Relaxed structures from a DFT study of the etch step (*O)2SiF2 + HF(g) → (*O)SiF3 + *OH (HF breaking the Si-O back bond; once the site has reacted with 1 HF) on amorphous SiO2 with 1.4 free OH per nm²

They can include metastable forms, forms that only their symmetry keeps from distorting, and reference structures, such as a clean host or a free molecule. Many lattices were held, and may come from another functional. Learned potentials proposed many of the starting structures, and made any amorphous part.

A slab (3 F, 9 H, 57 O and 29 Si atoms), relaxed in r2SCAN+rVV10 with the first 34 atoms held:
98
Lattice="12.0481 0 0 -0.1842 12.0409 0 0 0 25" pbc="T T F"
H 6.495 8.504 6
H 1.397 2.37 6.221
H 5.891 4.253 6.189
H 11.44 11.547 6.235
O 0.269 11.591 6.618
O 0.771 2.226 6.933
O 8.161 3.645 7.092
H 10.633 4.226 7.212
Si 6.606 3.958 7.436
Si 6.571 8.685 7.449
Si 0.771 0.764 7.654
O 7.192 10.182 7.744
H 2.94 4.14 7.884
Si 9.444 3.98 8.027
O 5.941 2.668 8.148
O 7.549 7.546 8.092
O 5.076 8.57 8.086
O 2.237 0.405 8.21
O 6.488 5.182 8.481
O 9.145 0.083 8.704
O 11.695 0.874 8.784
O 9.067 5.368 8.81
O 3.884 10.753 8.875
O 9.703 2.679 8.951
Si 7.654 6.183 8.968
Si 7.948 10.878 9.001
Si 3.326 0.06 9.347
Si 10.2 1.178 9.301
Si 4.285 9.267 9.312
O 8.806 9.659 9.647
O 2.968 8.441 9.835
O 6.863 11.426 10.101
O 5.329 9.28 10.562
O 2.308 11.819 10.685
Si 2.918 4.267 9.362
O 2.928 5.867 9.497
O 4.487 1.153 9.657
Si 5.341 2.53 9.668
O 4.307 3.718 9.991
O 1.706 3.58 10.232
O 7.34 6.451 10.526
Si 2.843 7.024 10.595
O 6.502 2.688 10.821
O 10.313 1.012 10.881
Si 9.26 9.525 11.222
O 1.426 6.818 11.36
O 4.17 7.019 11.552
O 9.068 3.155 11.729
O 9.046 8.002 11.704
O 10.723 10.04 11.652
Si 7.099 11.526 11.675
Si 1.3 3.255 11.792
O 11.741 3.012 11.916
Si 7.709 7.132 11.933
Si 4.999 8.386 11.902
Si 10.362 2.174 12.009
Si 7.59 2.532 12.021
O 8.226 10.449 12.035
O 7.855 0.929 12.118
Si 2.077 0.251 12.198
O 2.079 1.894 12.267
O 6.452 8.004 12.494
O 5.813 11.363 12.624
O 0.38 11.82 12.56
O 1.672 4.58 12.696
Si 1.222 6.157 12.84
O 4.054 9.226 12.881
Si 11.442 10.608 13.008
O 7.95 6.022 13.087
O 2.914 11.607 13.278
O 10.165 1.353 13.37
O 7.204 2.995 13.532
O 11.786 6.222 13.497
O 0.34 9.401 13.535
O 2.071 7.219 13.759
Si 3.603 10.303 13.994
O 10.308 11.093 14.129
Si 9.305 0.23 14.234
Si 6.132 11.572 14.233
O 7.749 11.28 14.375
Si 1.355 8.522 14.467
Si 7.491 6.033 14.618
O 9.905 7.523 14.702
O 6.09 1.031 14.766
F 6.07 5.362 14.778
O 4.929 10.685 14.875
Si 7.257 2.154 14.963
Si 11.321 6.768 14.984
O 2.522 9.54 14.951
O 8.679 1.392 15.259
F 7.306 7.446 15.278
H 9.645 8.229 15.301
F 8.501 5.181 15.468
O 0.379 7.834 15.569
H 6.212 3.705 16.149
H 10.439 5.045 16.085
O 11.243 5.569 16.055
O 6.935 3.078 16.232

A slab (3 F, 9 H, 57 O and 29 Si atoms), relaxed in r2SCAN+rVV10 with the first 34 atoms held:
98
Lattice="12.0481 0 0 -0.1842 12.0409 0 0 0 25" pbc="T T F"
H 6.495 8.504 6
H 1.397 2.37 6.221
H 5.891 4.253 6.189
H 11.44 11.547 6.235
O 0.269 11.591 6.618
O 0.771 2.226 6.933
O 8.161 3.645 7.092
H 10.633 4.226 7.212
Si 6.606 3.958 7.436
Si 6.571 8.685 7.449
Si 0.771 0.764 7.654
O 7.192 10.182 7.744
H 2.94 4.14 7.884
Si 9.444 3.98 8.027
O 5.941 2.668 8.148
O 7.549 7.546 8.092
O 5.076 8.57 8.086
O 2.237 0.405 8.21
O 6.488 5.182 8.481
O 9.145 0.083 8.704
O 11.695 0.874 8.784
O 9.067 5.368 8.81
O 3.884 10.753 8.875
O 9.703 2.679 8.951
Si 7.654 6.183 8.968
Si 7.948 10.878 9.001
Si 3.326 0.06 9.347
Si 10.2 1.178 9.301
Si 4.285 9.267 9.312
O 8.806 9.659 9.647
O 2.968 8.441 9.835
O 6.863 11.426 10.101
O 5.329 9.28 10.562
O 2.308 11.819 10.685
Si 2.979 4.264 9.356
O 2.998 5.864 9.468
O 4.48 1.144 9.642
Si 5.356 2.494 9.656
O 4.362 3.71 10.008
O 1.761 3.579 10.211
O 7.36 6.427 10.537
Si 2.855 7.013 10.566
O 6.559 2.496 10.763
O 10.323 1.048 10.89
Si 9.22 9.508 11.22
O 1.415 6.778 11.279
O 4.152 7.012 11.555
O 10.669 10.087 11.596
O 9.05 3.163 11.701
O 9.068 7.982 11.687
Si 7.071 11.506 11.689
O 11.756 3.1 11.835
Si 1.329 3.272 11.762
Si 5.009 8.361 11.902
Si 10.395 2.246 11.99
Si 7.606 2.487 11.994
Si 7.739 7.1 11.956
O 8.117 10.354 12.045
Si 2.04 0.253 12.183
O 7.984 0.861 12.244
O 2.058 1.896 12.259
O 6.446 7.925 12.485
O 0.334 11.844 12.52
O 5.745 11.492 12.595
O 1.731 4.586 12.667
Si 1.221 6.147 12.768
O 4.077 9.221 12.884
Si 11.345 10.674 12.962
O 8.13 6.006 13.074
O 2.853 11.584 13.261
O 10.237 1.523 13.402
O 7.027 3.008 13.4
O 11.78 6.139 13.42
O 0.19 9.458 13.563
O 1.985 7.277 13.675
Si 3.539 10.282 13.974
O 10.135 11.206 13.96
Si 9.175 0.388 14.052
Si 6.016 11.655 14.231
Si 1.228 8.538 14.422
O 7.635 11.328 14.375
F 8.232 8.804 14.545
H 8.055 9.735 14.456
Si 8.666 5.82 14.565
F 9.173 4.318 14.693
O 5.959 1.102 14.783
Si 7.093 2.27 14.881
O 2.428 9.525 14.902
O 4.846 10.721 14.855
Si 11.475 6.469 15.014
O 8.525 1.506 15.089
O 9.877 6.734 15.062
O 0.268 7.78 15.498
F 7.457 5.933 15.577
H 11.47 4.41 15.885
O 11.93 5.25 15.968
O 6.699 3.243 16.079
H 6.875 4.189 16.062

A slab (3 F, 9 H, 57 O and 29 Si atoms), relaxed in r2SCAN+rVV10 with the first 34 atoms held:
98
Lattice="12.0481 0 0 -0.1842 12.0409 0 0 0 25" pbc="T T F"
H 6.495 8.504 6
H 1.397 2.37 6.221
H 5.891 4.253 6.189
H 11.44 11.547 6.235
O 0.269 11.591 6.618
O 0.771 2.226 6.933
O 8.161 3.645 7.092
H 10.633 4.226 7.212
Si 6.606 3.958 7.436
Si 6.571 8.685 7.449
Si 0.771 0.764 7.654
O 7.192 10.182 7.744
H 2.94 4.14 7.884
Si 9.444 3.98 8.027
O 5.941 2.668 8.148
O 7.549 7.546 8.092
O 5.076 8.57 8.086
O 2.237 0.405 8.21
O 6.488 5.182 8.481
O 9.145 0.083 8.704
O 11.695 0.874 8.784
O 9.067 5.368 8.81
O 3.884 10.753 8.875
O 9.703 2.679 8.951
Si 7.654 6.183 8.968
Si 7.948 10.878 9.001
Si 3.326 0.06 9.347
Si 10.2 1.178 9.301
Si 4.285 9.267 9.312
O 8.806 9.659 9.647
O 2.968 8.441 9.835
O 6.863 11.426 10.101
O 5.329 9.28 10.562
O 2.308 11.819 10.685
Si 2.953 4.263 9.355
O 2.968 5.864 9.472
O 4.482 1.147 9.648
Si 5.347 2.509 9.657
O 4.338 3.713 10
O 1.738 3.573 10.214
O 7.367 6.43 10.538
Si 2.854 7.015 10.571
O 6.539 2.577 10.774
O 10.326 1.042 10.887
Si 9.23 9.521 11.222
O 1.423 6.789 11.305
O 4.161 7.009 11.547
O 10.679 10.09 11.621
O 9.059 3.165 11.713
O 9.073 7.995 11.687
Si 7.078 11.522 11.683
Si 1.327 3.259 11.771
O 11.757 3.073 11.874
Si 5.017 8.358 11.9
Si 10.386 2.227 11.997
Si 7.6 2.505 11.994
Si 7.75 7.104 11.955
O 8.143 10.386 12.046
Si 2.056 0.246 12.19
O 7.938 0.892 12.181
O 2.071 1.888 12.263
O 6.455 7.926 12.484
O 0.354 11.834 12.545
O 5.767 11.462 12.612
O 1.739 4.575 12.669
Si 1.24 6.137 12.787
O 4.089 9.211 12.892
Si 11.378 10.652 12.986
O 8.149 6.008 13.068
O 2.878 11.579 13.264
O 10.22 1.466 13.392
O 7.074 3.005 13.435
O 11.801 6.133 13.442
O 0.233 9.429 13.552
O 2.016 7.249 13.706
Si 3.564 10.277 13.982
O 10.2 11.169 14.039
Si 9.237 0.341 14.138
Si 6.049 11.642 14.237
Si 1.262 8.522 14.436
H 8.074 9.715 14.43
O 7.678 11.317 14.379
F 8.234 8.782 14.521
Si 8.69 5.815 14.557
F 9.219 4.32 14.675
O 6.014 1.087 14.801
Si 7.152 2.252 14.906
O 2.455 9.52 14.913
O 4.873 10.716 14.865
Si 11.488 6.472 15.032
O 8.579 1.475 15.149
O 9.89 6.74 15.065
O 0.288 7.78 15.512
F 7.479 5.908 15.569
H 11.46 4.422 15.919
O 11.93 5.257 15.998
O 6.772 3.221 16.114
H 6.9 4.173 16.074
